Relaxed structures from a DFT study of the reaction H2* → 2 H* on Ru(10-15) precovered with 11.8 O per nm²

They can include metastable forms and reference structures, such as a clean host or a free molecule. Learned potentials proposed many of the starting structures, and made any amorphous part.

A slab (O16Ru80), relaxed in rev-vdW-DF2 with the first 40 atoms held:
96
Lattice="12.5651 0 0 -1.1695 10.7792 0 0 0 22.5" pbc="T T F"
Ru 6.883 0.747 6
Ru 6.591 3.442 6
Ru 6.299 6.136 6
Ru 6.006 8.831 6
Ru 0.308 0.034 6.134
Ru 0.016 2.728 6.134
Ru -0.276 5.423 6.134
Ru -0.569 8.118 6.134
Ru 4.544 1.856 6.804
Ru 4.252 4.551 6.804
Ru 3.96 7.246 6.804
Ru 3.667 9.941 6.804
Ru 10.535 1.143 6.937
Ru 10.242 3.838 6.937
Ru 9.95 6.533 6.937
Ru 9.657 9.227 6.937
Ru 2.498 0.271 7.607
Ru 2.205 2.966 7.607
Ru 1.913 5.661 7.607
Ru 1.621 8.355 7.607
Ru 8.196 2.252 7.741
Ru 7.903 4.947 7.741
Ru 7.611 7.642 7.741
Ru 7.318 10.337 7.741
Ru 0.159 1.381 8.411
Ru -0.134 4.075 8.411
Ru -0.426 6.77 8.411
Ru -0.718 9.465 8.411
Ru 6.149 0.667 8.544
Ru 5.857 3.362 8.544
Ru 5.564 6.057 8.544
Ru 5.272 8.752 8.544
Ru 10.385 2.49 9.214
Ru 10.092 5.185 9.214
Ru 9.8 7.88 9.214
Ru 9.508 10.574 9.214
Ru 3.81 1.777 9.348
Ru 3.518 4.471 9.348
Ru 3.225 7.166 9.348
Ru 2.933 9.861 9.348
Ru 8.355 0.912 9.975
Ru 8.063 3.605 9.984
Ru 7.784 6.291 9.986
Ru 7.478 8.983 9.977
Ru 1.765 0.159 10.114
Ru 1.459 2.903 10.124
Ru 1.154 5.582 10.085
Ru 0.857 8.285 10.137
Ru 5.987 2.004 10.824
Ru 5.694 4.707 10.817
Ru 5.37 7.392 10.807
Ru 5.083 10.106 10.81
Ru 11.968 1.31 10.928
Ru 11.678 3.982 10.925
Ru 11.12 9.407 10.926
Ru 11.428 6.681 10.965
Ru 3.594 3.119 11.529
Ru 3.083 8.519 11.619
Ru 3.991 0.432 11.651
Ru 3.401 5.81 11.654
Ru 9.633 2.422 11.792
Ru 9.363 5.097 11.813
Ru 9.119 7.808 11.798
Ru 8.809 10.499 11.769
Ru 1.536 1.628 12.385
Ru 1.247 4.156 12.441
Ru 1.017 6.866 12.383
Ru 6.729 8.909 12.441
Ru 0.678 9.61 12.514
Ru 7.554 0.783 12.586
Ru 7.178 3.508 12.633
Ru 6.923 6.242 12.569
Ru 12.171 0 13.167
O 9.449 1.015 13.206
Ru 11.944 2.624 13.201
O 9.023 3.7 13.197
O 8.773 6.416 13.192
Ru 11.375 7.94 13.238
O 8.53 9.116 13.22
O 2.855 0.408 13.288
Ru 11.574 5.45 13.288
O 2.273 5.615 13.317
Ru 4.809 7.321 13.325
O 2.019 8.348 13.295
Ru 4.529 10.054 13.329
Ru 5.442 1.801 13.479
O 4.017 3.158 13.474
Ru 5.108 4.798 13.483
O 1.247 2.848 13.986
O -0.465 9.598 14.216
O 6.699 0.667 14.427
O 6.323 3.414 14.445
O 11.252 3.884 14.402
O 6.082 6.181 14.428
O 4.574 8.68 14.629
O 11.304 6.74 14.693
